Relaxed structures from a DFT study of the Σ31 (7-32)[11-2] symmetric tilt grain boundary in fcc Al

They can include metastable forms and reference structures, such as a clean host or a free molecule. Learned potentials proposed many of the starting structures, and made any amorphous part.

One form of the boundary (Al108), relaxed in r2SCAN:
108
Lattice="4.8924 0 0 -1.6308 12.841 0 0 0 27.9917" pbc="T T T"
Al 2.454 8.037 0.157
Al 3.26 5.408 0.382
Al 4.061 2.741 0.618
Al 0 0 0.906
Al -0.8 10.1 1.194
Al 0.002 7.433 1.429
Al 0.807 4.804 1.655
Al 1.619 2.125 1.853
Al 0.829 12.197 2.165
Al 1.648 9.461 2.468
Al 2.431 6.831 2.765
Al 3.249 4.191 2.942
Al 4.061 1.504 3.106
Al 3.293 11.564 3.422
Al -0.808 8.842 3.749
Al -0.013 6.234 4.044
Al 0.804 3.575 4.168
Al 1.611 0.883 4.297
Al 0.871 10.886 4.675
Al 1.579 8.265 5.214
Al 3.241 2.944 5.446
Al 2.429 5.624 5.362
Al 4.035 0.243 5.538
Al 3.313 10.24 5.965
Al -0.01 4.96 6.55
Al -0.855 7.639 6.496
Al 0.796 2.266 6.585
Al -0.054 12.41 6.633
Al 3.243 1.602 7.904
Al 2.44 4.295 7.904
Al 1.597 7.023 7.904
Al 0.562 9.72 7.904
Al 2.377 11.803 7.904
Al 0.796 2.266 9.223
Al -0.054 12.41 9.174
Al -0.01 4.96 9.258
Al -0.855 7.639 9.311
Al 3.313 10.24 9.842
Al 4.035 0.243 10.27
Al 3.241 2.944 10.362
Al 2.429 5.624 10.445
Al 1.579 8.265 10.594
Al 0.871 10.886 11.132
Al 1.611 0.883 11.511
Al 0.804 3.575 11.639
Al -0.013 6.234 11.763
Al -0.808 8.842 12.058
Al 3.293 11.564 12.385
Al 4.061 1.504 12.702
Al 3.249 4.191 12.866
Al 2.431 6.831 13.042
Al 1.648 9.461 13.34
Al 0.829 12.197 13.642
Al 1.619 2.125 13.955
Al 0.807 4.804 14.153
Al 0.002 7.433 14.378
Al -0.8 10.1 14.614
Al 0 0 14.902
Al 4.061 2.741 15.19
Al 3.26 5.408 15.425
Al 2.454 8.037 15.651
Al 1.643 10.716 15.849
Al 2.433 0.644 16.161
Al 1.614 3.38 16.463
Al 0.831 6.01 16.761
Al 0.012 8.65 16.937
Al -0.799 11.337 17.102
Al -0.031 1.277 17.418
Al 4.069 3.999 17.745
Al 3.275 6.607 18.04
Al 2.458 9.266 18.164
Al 1.65 11.958 18.292
Al 2.39 1.955 18.671
Al 1.683 4.576 19.21
Al 0.833 7.217 19.358
Al 0.02 9.897 19.442
Al -0.774 12.598 19.534
Al -0.051 2.601 19.961
Al 4.117 5.202 20.492
Al 3.271 7.881 20.546
Al 3.316 0.431 20.629
Al 2.465 10.575 20.581
Al 0.884 1.038 21.9
Al 2.699 3.121 21.9
Al 1.665 5.818 21.9
Al 0.821 8.546 21.9
Al 0.019 11.239 21.9
Al 3.316 0.431 23.17
Al 2.465 10.575 23.219
Al 4.117 5.202 23.307
Al 3.271 7.881 23.254
Al -0.051 2.601 23.838
Al -0.774 12.598 24.266
Al 0.833 7.217 24.441
Al 0.02 9.897 24.357
Al 1.683 4.576 24.59
Al 2.39 1.955 25.128
Al 1.65 11.958 25.507
Al 2.458 9.266 25.635
Al 3.275 6.607 25.759
Al 4.069 3.999 26.054
Al -0.031 1.277 26.381
Al -0.799 11.337 26.697
Al 0.012 8.65 26.862
Al 0.831 6.01 27.038
Al 1.614 3.38 27.336
Al 2.433 0.644 27.638
Al 1.643 10.716 27.951

One form of the boundary (Al212), relaxed in r2SCAN:
212
Lattice="9.7849 0 0 3.2616 12.841 0 0 0 27.5873" pbc="T T T"
Al 4.068 7.069 0.212
Al 8.958 7.073 0.155
Al 4.896 4.301 0.544
Al 9.799 4.326 0.488
Al 0.818 1.624 0.728
Al 5.704 1.622 0.758
Al 4.897 11.831 0.922
Al 9.794 11.802 0.892
Al 10.595 9.146 1.144
Al 5.704 9.161 1.138
Al 1.631 6.421 1.453
Al 6.523 6.421 1.453
Al 2.452 3.695 1.762
Al 7.342 3.68 1.768
Al 3.252 1.039 2.014
Al 8.149 1.01 1.985
Al 7.343 11.219 2.148
Al 12.229 11.217 2.179
Al 3.247 8.515 2.419
Al 8.151 8.54 2.363
Al 8.979 5.772 2.695
Al 4.089 5.769 2.752
Al 9.799 3.05 3.016
Al 4.853 3.088 3.123
Al 0.802 0.427 3.303
Al 5.682 0.419 3.296
Al 4.882 10.61 3.445
Al 9.774 10.603 3.441
Al 5.694 7.921 3.629
Al 10.596 7.884 3.67
Al 1.662 5.13 4.005
Al 6.526 5.127 3.995
Al 7.326 2.434 4.313
Al 2.411 2.495 4.413
Al 11.397 12.652 4.549
Al 6.502 12.667 4.551
Al 7.329 9.998 4.652
Al 12.215 9.979 4.662
Al 8.154 7.292 4.806
Al 3.252 7.23 4.92
Al 9.022 4.464 5.216
Al 3.985 4.557 5.571
Al 4.834 1.865 5.742
Al 9.738 1.863 5.738
Al 4.045 12.032 5.846
Al 8.947 12.032 5.847
Al 9.763 9.328 5.929
Al 4.86 9.356 5.929
Al 5.674 6.677 6.053
Al 10.641 6.551 6.177
Al 6.549 3.829 6.579
Al 1.485 3.908 6.881
Al 2.388 1.21 6.963
Al 7.308 1.211 6.969
Al 7.308 8.697 7.045
Al 11.394 11.347 7.011
Al 6.504 11.374 7.011
Al 8.105 5.994 7.112
Al 2.417 8.65 7.055
Al 4.875 0.551 8.35
Al 9.742 0.568 8.35
Al 3.849 3.198 8.35
Al 8.805 3.34 8.35
Al 5.318 5.414 8.35
Al 2.609 6.041 8.35
Al 9.757 7.941 8.35
Al 4.846 8.029 8.35
Al 4.055 10.698 8.35
Al 8.967 10.667 8.35
Al 8.105 5.994 9.588
Al 2.417 8.65 9.646
Al 2.388 1.21 9.738
Al 7.308 1.211 9.731
Al 7.308 8.697 9.656
Al 11.394 11.347 9.689
Al 6.504 11.374 9.689
Al 1.485 3.908 9.819
Al 6.549 3.829 10.121
Al 10.641 6.551 10.524
Al 5.674 6.677 10.647
Al 9.763 9.328 10.771
Al 4.86 9.356 10.771
Al 4.045 12.032 10.855
Al 8.947 12.032 10.853
Al 4.834 1.865 10.959
Al 9.738 1.863 10.962
Al 3.985 4.557 11.13
Al 9.022 4.464 11.484
Al 3.252 7.23 11.78
Al 8.154 7.292 11.894
Al 7.329 9.998 12.048
Al 12.215 9.979 12.039
Al 6.502 12.667 12.15
Al 11.397 12.652 12.151
Al 2.411 2.495 12.287
Al 7.326 2.434 12.387
Al 1.662 5.13 12.695
Al 6.526 5.127 12.706
Al 10.596 7.884 13.03
Al 5.694 7.921 13.071
Al 4.882 10.61 13.255
Al 9.774 10.603 13.26
Al 0.802 0.427 13.397
Al 5.682 0.419 13.405
Al 4.853 3.088 13.578
Al 9.799 3.05 13.685
Al 4.089 5.769 13.949
Al 8.979 5.772 14.006
Al 3.247 8.515 14.281
Al 8.151 8.54 14.338
Al 12.229 11.217 14.521
Al 7.343 11.219 14.552
Al 3.252 1.039 14.686
Al 8.149 1.01 14.715
Al 2.452 3.695 14.938
Al 7.342 3.68 14.932
Al 1.631 6.421 15.247
Al 6.523 6.421 15.247
Al 10.595 9.146 15.556
Al 5.704 9.161 15.562
Al 4.897 11.831 15.779
Al 9.794 11.802 15.808
Al 5.704 1.622 15.942
Al 0.818 1.624 15.973
Al 4.896 4.301 16.156
Al 9.799 4.326 16.213
Al 4.068 7.069 16.489
Al 8.958 7.073 16.545
Al 3.247 9.791 16.809
Al 8.193 9.753 16.916
Al 7.365 12.422 17.089
Al 12.244 12.414 17.097
Al 3.272 2.238 17.234
Al 8.165 2.231 17.239
Al 7.353 4.921 17.423
Al 2.451 4.957 17.464
Al 6.521 7.714 17.788
Al 11.385 7.711 17.799
Al 5.72 10.407 18.107
Al 10.635 10.346 18.207
Al 1.65 0.189 18.343
Al 6.544 0.174 18.344
Al 5.718 2.843 18.446
Al 0.831 2.862 18.455
Al 4.893 5.549 18.6
Al 9.794 5.611 18.714
Al 4.024 8.377 19.01
Al 9.061 8.284 19.364
Al 3.309 10.978 19.532
Al 8.213 10.976 19.535
Al 4.099 0.809 19.641
Al 9.001 0.809 19.639
Al 3.284 3.513 19.723
Al 8.186 3.485 19.723
Al 7.372 6.164 19.847
Al 2.405 6.29 19.97
Al 6.497 9.012 20.373
Al 11.562 8.933 20.675
Al 1.652 1.494 20.805
Al 6.543 1.468 20.805
Al 5.739 4.144 20.838
Al 10.63 4.191 20.849
Al 5.738 11.63 20.763
Al 10.659 11.631 20.756
Al 4.942 6.847 20.906
Al 8.991 2.143 22.144
Al 4.079 2.174 22.144
Al 8.2 4.812 22.144
Al 3.29 4.9 22.144
Al 10.437 6.8 22.144
Al 7.729 7.427 22.144
Al 4.241 9.501 22.144
Al 9.198 9.643 22.144
Al 3.304 12.274 22.144
Al 8.171 12.29 22.144
Al 5.739 4.144 23.449
Al 10.63 4.191 23.439
Al 4.942 6.847 23.382
Al 1.652 1.494 23.483
Al 6.543 1.468 23.483
Al 5.738 11.63 23.525
Al 10.659 11.631 23.531
Al 11.562 8.933 23.613
Al 6.497 9.012 23.915
Al 2.405 6.29 24.317
Al 7.372 6.164 24.441
Al 4.099 0.809 24.647
Al 9.001 0.809 24.648
Al 3.284 3.513 24.565
Al 8.186 3.485 24.565
Al 3.309 10.978 24.756
Al 8.213 10.976 24.752
Al 9.061 8.284 24.923
Al 4.024 8.377 25.278
Al 9.794 5.611 25.574
Al 4.893 5.549 25.688
Al 5.718 2.843 25.842
Al 0.831 2.862 25.833
Al 1.65 0.189 25.945
Al 6.544 0.174 25.943
Al 10.635 10.346 26.081
Al 5.72 10.407 26.181
Al 6.521 7.714 26.499
Al 11.385 7.711 26.489
Al 2.451 4.957 26.824
Al 7.353 4.921 26.865
Al 8.165 2.231 27.049
Al 3.272 2.238 27.053
Al 7.365 12.422 27.198
Al 12.244 12.414 27.191
Al 8.193 9.753 27.371
Al 3.247 9.791 27.478

One form of the boundary (Al108), relaxed in r2SCAN:
108
Lattice="4.8924 0 0 -1.6308 12.841 0 0 0 28.0099" pbc="T T T"
Al 3.053 10.647 0.058
Al 3.872 7.955 0.296
Al -0.184 5.214 0.58
Al 0.622 2.503 0.854
Al -0.217 12.689 1.113
Al 0.596 10.037 1.31
Al 1.428 7.313 1.562
Al 2.282 4.583 1.838
Al 3.066 1.883 2.161
Al 2.205 12.094 2.429
Al 3.02 9.429 2.576
Al 3.879 6.711 2.776
Al -0.111 3.935 3.102
Al 0.608 1.268 3.459
Al -0.258 11.479 3.68
Al 0.557 8.799 3.778
Al 1.471 6.025 4.072
Al 2.387 3.36 4.402
Al 2.986 0.724 4.908
Al 2.953 8.138 5.041
Al 2.131 10.84 4.969
Al 3.965 5.422 5.207
Al 0.134 2.736 5.77
Al -0.355 10.145 6.128
Al -1.16 12.837 6.11
Al 0.465 7.479 6.155
Al 3.066 3.879 7.122
Al 2.767 6.604 7.366
Al 2.046 9.358 7.454
Al 1.197 12.049 7.473
Al 1.718 1.741 7.878
Al 0.733 4.562 8.117
Al 0.261 7.213 8.721
Al -0.485 9.902 8.801
Al -1.395 12.54 8.912
Al 4.207 2.39 9.155
Al 3.391 5.123 9.598
Al 2.689 7.86 9.83
Al 1.892 10.546 9.993
Al 2.651 0.351 10.173
Al 1.766 3.044 10.444
Al 0.997 5.712 10.831
Al 0.23 8.476 11.115
Al -0.584 11.159 11.284
Al 0.193 0.969 11.485
Al 4.254 3.628 11.769
Al 3.457 6.373 12.08
Al 2.66 9.096 12.328
Al 1.844 11.769 12.545
Al 2.641 1.579 12.762
Al 1.827 4.26 13.044
Al 1.012 6.99 13.329
Al 0.202 9.717 13.608
Al -0.603 12.387 13.839
Al 0.209 2.194 14.063
Al -0.61 4.886 14.301
Al 3.446 7.627 14.585
Al 2.639 10.338 14.859
Al 3.479 0.152 15.118
Al 2.666 2.804 15.315
Al 1.834 5.528 15.567
Al 0.979 8.258 15.843
Al 0.195 10.958 16.166
Al 1.057 0.747 16.434
Al 0.241 3.412 16.581
Al -0.617 6.13 16.781
Al 3.373 8.906 17.107
Al 2.654 11.573 17.464
Al 3.519 1.362 17.685
Al 2.705 4.042 17.783
Al 1.791 6.816 18.077
Al 0.875 9.481 18.407
Al 0.275 12.117 18.913
Al 1.13 2.001 18.974
Al 0.309 4.703 19.046
Al -0.703 7.419 19.212
Al 3.128 10.105 19.775
Al 4.422 0.004 20.115
Al 3.616 2.696 20.133
Al 2.796 5.362 20.16
Al 0.195 8.962 21.127
Al 0.494 6.237 21.371
Al 2.065 0.792 21.478
Al 1.215 3.483 21.459
Al 1.544 11.1 21.883
Al 2.528 8.279 22.122
Al 3.001 5.628 22.726
Al 3.747 2.939 22.806
Al 4.657 0.301 22.917
Al -0.945 10.451 23.159
Al -0.13 7.718 23.603
Al 0.572 4.981 23.835
Al 1.369 2.295 23.998
Al 0.61 12.49 24.177
Al 1.495 9.797 24.449
Al 2.265 7.129 24.836
Al 3.031 4.365 25.12
Al 3.846 1.682 25.289
Al 3.068 11.872 25.49
Al -0.993 9.213 25.774
Al -0.196 6.468 26.085
Al 0.601 3.745 26.333
Al 1.418 1.072 26.55
Al 0.621 11.262 26.767
Al 1.435 8.581 27.049
Al 2.25 5.851 27.334
Al 3.06 3.124 27.613
Al 3.864 0.454 27.844

One form of the boundary (Al108), relaxed in r2SCAN:
108
Lattice="4.8924 0 0 -1.6308 12.841 0 0 0 28.0043" pbc="T T T"
Al 3.658 5.587 0.123
Al 4.475 2.905 0.38
Al 0.419 0.203 0.642
Al -0.385 10.357 0.88
Al 0.408 7.663 1.152
Al 1.194 4.974 1.382
Al 2.014 2.274 1.665
Al 1.248 12.425 1.903
Al 2.086 9.74 2.133
Al 2.852 7.023 2.406
Al 3.597 4.372 2.686
Al 4.445 1.676 2.908
Al -1.151 11.788 3.178
Al -0.317 9.135 3.437
Al 0.36 6.413 3.691
Al 1.114 3.766 3.901
Al 2.002 0.991 4.216
Al 1.375 11.156 4.437
Al 2.184 8.504 4.595
Al 2.689 5.846 5.102
Al 3.445 3.111 5.195
Al 4.465 0.376 5.39
Al -0.845 10.723 5.862
Al -0.152 7.898 5.964
Al 0.914 2.463 6.308
Al 0.131 5.122 6.269
Al 2.545 8.884 7.184
Al 1.761 11.543 7.223
Al 3.11 1.478 7.528
Al 2.416 4.303 7.63
Al 1.204 6.797 8.102
Al 0.184 9.532 8.297
Al -0.573 12.266 8.39
Al 0.553 2.083 8.897
Al -0.255 4.736 9.055
Al 3.633 7.412 9.276
Al 2.745 10.186 9.591
Al 1.99 12.833 9.801
Al 2.945 2.715 10.055
Al 2.11 5.367 10.314
Al 1.183 8.097 10.584
Al 0.335 10.793 10.806
Al 1.221 0.603 11.086
Al 0.456 3.32 11.359
Al -0.383 6.004 11.589
Al 3.645 8.695 11.827
Al 2.825 11.394 12.11
Al 3.67 1.242 12.34
Al 2.877 3.936 12.612
Al 2.05 6.624 12.85
Al 1.213 9.325 13.112
Al 0.396 12.007 13.369
Al 1.216 1.855 13.613
Al 0.415 4.565 13.882
Al -0.396 7.254 14.125
Al -1.213 9.936 14.383
Al 2.843 12.638 14.644
Al 3.646 2.484 14.882
Al 2.853 5.178 15.154
Al 2.068 7.867 15.385
Al 1.247 10.567 15.667
Al 2.014 0.416 15.905
Al 1.175 3.101 16.135
Al 0.41 5.818 16.408
Al -0.335 8.469 16.688
Al -1.183 11.165 16.91
Al 4.413 1.053 17.18
Al 3.578 3.706 17.439
Al 2.902 6.428 17.693
Al 2.147 9.075 17.904
Al 1.259 11.85 18.218
Al 1.886 1.685 18.439
Al 1.078 4.337 18.597
Al 0.573 6.995 19.104
Al -0.184 9.73 19.197
Al -1.204 12.465 19.392
Al 4.107 2.118 19.865
Al 3.413 4.943 19.967
Al 3.131 7.719 20.271
Al 2.347 10.378 20.31
Al 1.5 1.298 21.225
Al 0.716 3.957 21.186
Al 0.152 11.363 21.53
Al 0.845 8.538 21.632
Al 2.058 6.044 22.104
Al 3.078 3.309 22.299
Al 3.835 0.575 22.393
Al 2.708 10.758 22.9
Al 3.517 8.105 23.058
Al -0.372 5.429 23.278
Al 0.516 2.655 23.593
Al 1.271 0.008 23.803
Al 0.317 10.126 24.057
Al 1.151 7.474 24.316
Al 2.078 4.744 24.587
Al 2.926 2.048 24.809
Al 2.041 12.238 25.088
Al 2.806 9.521 25.362
Al 3.645 6.837 25.591
Al -0.383 4.146 25.829
Al 0.437 1.447 26.112
Al -0.408 11.599 26.343
Al 0.385 8.905 26.614
Al 1.212 6.217 26.852
Al 2.049 3.516 27.114
Al 2.865 0.834 27.371
Al 2.046 10.986 27.615
Al 2.847 8.276 27.884

The cleaved cell (Al108), relaxed in r2SCAN:
108
Lattice="4.8924 0 0 -1.6308 12.841 0 0 0 40.9917" pbc="T T F"
Al 2.39 11.865 6.902
Al 3.248 1.652 7.118
Al 2.465 4.316 7.369
Al 1.671 7.004 7.616
Al 0.904 9.724 7.82
Al -0.056 12.434 8.005
Al 0.805 2.281 8.253
Al 0.011 4.954 8.506
Al -0.779 7.636 8.742
Al 3.323 10.295 9.042
Al 4.052 0.178 9.396
Al 3.247 2.872 9.641
Al 2.452 5.575 9.887
Al 1.647 8.272 10.116
Al 0.808 10.97 10.346
Al 1.593 0.808 10.59
Al 0.787 3.489 10.839
Al -0.008 6.17 11.092
Al -0.804 8.845 11.335
Al 3.255 11.542 11.598
Al 4.051 1.423 11.884
Al 3.234 4.123 12.141
Al 2.433 6.815 12.389
Al 1.62 9.498 12.609
Al 0.782 12.199 12.863
Al 1.593 2.061 13.127
Al 0.783 4.753 13.395
Al -0.006 7.42 13.649
Al -0.821 10.101 13.865
Al 3.24 12.819 14.131
Al 4.047 2.7 14.413
Al 3.253 5.392 14.692
Al 2.45 8.053 14.928
Al 1.624 10.737 15.104
Al 2.415 0.64 15.383
Al 1.6 3.359 15.68
Al 0.827 6.009 16.008
Al 0.01 8.663 16.19
Al -0.815 11.352 16.348
Al -0.035 1.276 16.646
Al 4.063 3.998 16.977
Al 3.272 6.623 17.285
Al 2.45 9.291 17.419
Al 1.634 11.981 17.533
Al 2.39 1.959 17.887
Al 1.672 4.593 18.406
Al 0.829 7.242 18.582
Al 0.012 9.925 18.671
Al -0.783 12.624 18.768
Al -0.054 2.616 19.176
Al 4.111 5.222 19.717
Al 3.265 7.907 19.783
Al 2.457 10.606 19.826
Al 3.312 0.452 19.873
Al 0.884 1.084 21.137
Al 2.721 3.152 21.145
Al 1.662 5.851 21.128
Al 0.814 8.58 21.132
Al 0.014 11.277 21.13
Al 3.322 0.465 22.417
Al 3.273 7.921 22.5
Al 2.47 10.613 22.467
Al 4.115 5.237 22.56
Al -0.051 2.628 23.104
Al -0.774 12.629 23.507
Al 0.022 9.937 23.591
Al 0.835 7.253 23.679
Al 1.682 4.601 23.841
Al 2.389 1.972 24.374
Al 1.643 11.979 24.743
Al 2.456 9.291 24.862
Al 3.275 6.624 24.982
Al 4.055 3.999 25.309
Al -0.043 1.283 25.633
Al -0.813 11.363 25.924
Al 0.005 8.671 26.067
Al 0.825 6.012 26.244
Al 1.595 3.36 26.578
Al 2.411 0.632 26.88
Al 1.625 10.725 27.178
Al 2.444 8.037 27.36
Al 3.237 5.384 27.596
Al 4.034 2.7 27.879
Al 3.226 12.837 28.147
Al -0.825 10.124 28.403
Al -0.007 7.438 28.599
Al 0.793 4.763 28.847
Al 1.603 2.064 29.114
Al 0.805 12.178 29.414
Al 1.644 9.469 29.677
Al 2.443 6.799 29.907
Al 3.234 4.123 30.162
Al 4.039 1.443 30.415
Al 3.253 11.604 30.666
Al -0.797 8.898 30.889
Al 0.01 6.209 31.109
Al 0.8 3.506 31.357
Al 1.606 0.815 31.606
Al 0.876 10.924 31.963
Al 1.665 8.263 32.262
Al 2.458 5.584 32.491
Al 3.251 2.91 32.746
Al 4.018 0.227 32.994
Al 3.342 10.353 33.18
Al -0.777 7.633 33.38
Al 0.022 4.947 33.627
Al 0.806 2.283 33.881
Al -0.062 12.493 34.09

The cleaved cell (Al108), relaxed in r2SCAN:
108
Lattice="4.8924 0 0 -1.6308 12.841 0 0 0 40.9917" pbc="T T F"
Al 3.181 0.417 6.562
Al 0.739 1.153 7.54
Al 0.012 11.252 7.534
Al 0.01 3.817 7.976
Al -0.777 6.466 8.231
Al 3.38 9.153 8.426
Al 2.469 11.85 8.695
Al 3.228 1.774 8.918
Al 2.451 4.432 9.122
Al 1.674 7.098 9.356
Al 0.908 9.751 9.665
Al 0.002 12.499 9.963
Al 0.807 2.314 10.202
Al 0.016 5.024 10.493
Al -0.781 7.714 10.73
Al 3.299 10.409 10.971
Al 4.058 0.266 11.205
Al 3.242 2.959 11.463
Al 2.447 5.627 11.702
Al 1.656 8.303 11.948
Al 0.832 11.001 12.202
Al 1.616 0.874 12.484
Al 0.8 3.566 12.739
Al -0.001 6.259 12.992
Al -0.801 8.945 13.228
Al 3.26 11.648 13.476
Al 4.061 1.506 13.738
Al 3.242 4.204 13.996
Al 2.447 6.88 14.248
Al 1.643 9.56 14.472
Al 0.815 12.265 14.735
Al 1.623 2.14 15.003
Al 0.816 4.837 15.278
Al 0.02 7.506 15.533
Al -0.802 10.19 15.74
Al 0.002 0.067 15.996
Al 4.07 2.78 16.264
Al 3.274 5.465 16.55
Al 2.468 8.121 16.783
Al 1.642 10.806 16.971
Al 2.44 0.714 17.25
Al 1.625 3.44 17.549
Al 0.845 6.082 17.876
Al 0.026 8.738 18.059
Al -0.796 11.43 18.204
Al -0.015 1.357 18.497
Al 4.081 4.07 18.829
Al 3.287 6.689 19.14
Al 2.463 9.359 19.276
Al 1.653 12.054 19.394
Al 2.41 2.039 19.75
Al 1.687 4.66 20.274
Al 0.837 7.305 20.455
Al 0.031 9.995 20.549
Al -0.763 12.7 20.63
Al -0.029 2.679 21.046
Al 4.116 5.278 21.579
Al 3.28 7.967 21.637
Al 3.325 0.53 21.726
Al 2.478 10.675 21.678
Al 0.896 1.121 23.011
Al 2.735 3.185 23.03
Al 1.67 5.883 23.011
Al 0.828 8.629 23.013
Al 0.028 11.328 23.013
Al 3.32 0.485 24.268
Al 3.286 7.938 24.338
Al 2.474 10.638 24.311
Al 4.123 5.249 24.42
Al -0.054 2.641 24.96
Al -0.78 12.658 25.372
Al 0.839 7.269 25.537
Al 0.02 9.958 25.455
Al 1.683 4.613 25.702
Al 2.38 1.986 26.245
Al 1.63 12.015 26.604
Al 2.447 9.318 26.704
Al 3.272 6.644 26.829
Al 4.053 4.013 27.159
Al -0.044 1.294 27.505
Al -0.826 11.373 27.8
Al -0.011 8.683 27.945
Al 0.815 6.03 28.117
Al 1.579 3.386 28.452
Al 2.409 0.676 28.762
Al 1.612 10.772 29.031
Al 2.44 8.083 29.197
Al 3.25 5.421 29.419
Al 4.051 2.707 29.746
Al 4.887 0.003 30.033
Al -0.824 10.142 30.29
Al -0.015 7.47 30.483
Al 0.778 4.813 30.726
Al 1.61 2.133 31.011
Al 0.818 12.266 31.259
Al 1.631 9.552 31.487
Al 2.432 6.859 31.688
Al 3.23 4.174 31.934
Al 4.125 1.452 32.307
Al 3.283 11.625 32.634
Al -0.805 8.939 32.852
Al -0.013 6.269 33.06
Al 0.744 3.582 33.334
Al 1.7 0.874 33.549
Al 0.836 11.004 33.759
Al 1.647 8.31 33.98
Al 2.435 5.638 34.203
Al 3.198 3.013 34.43
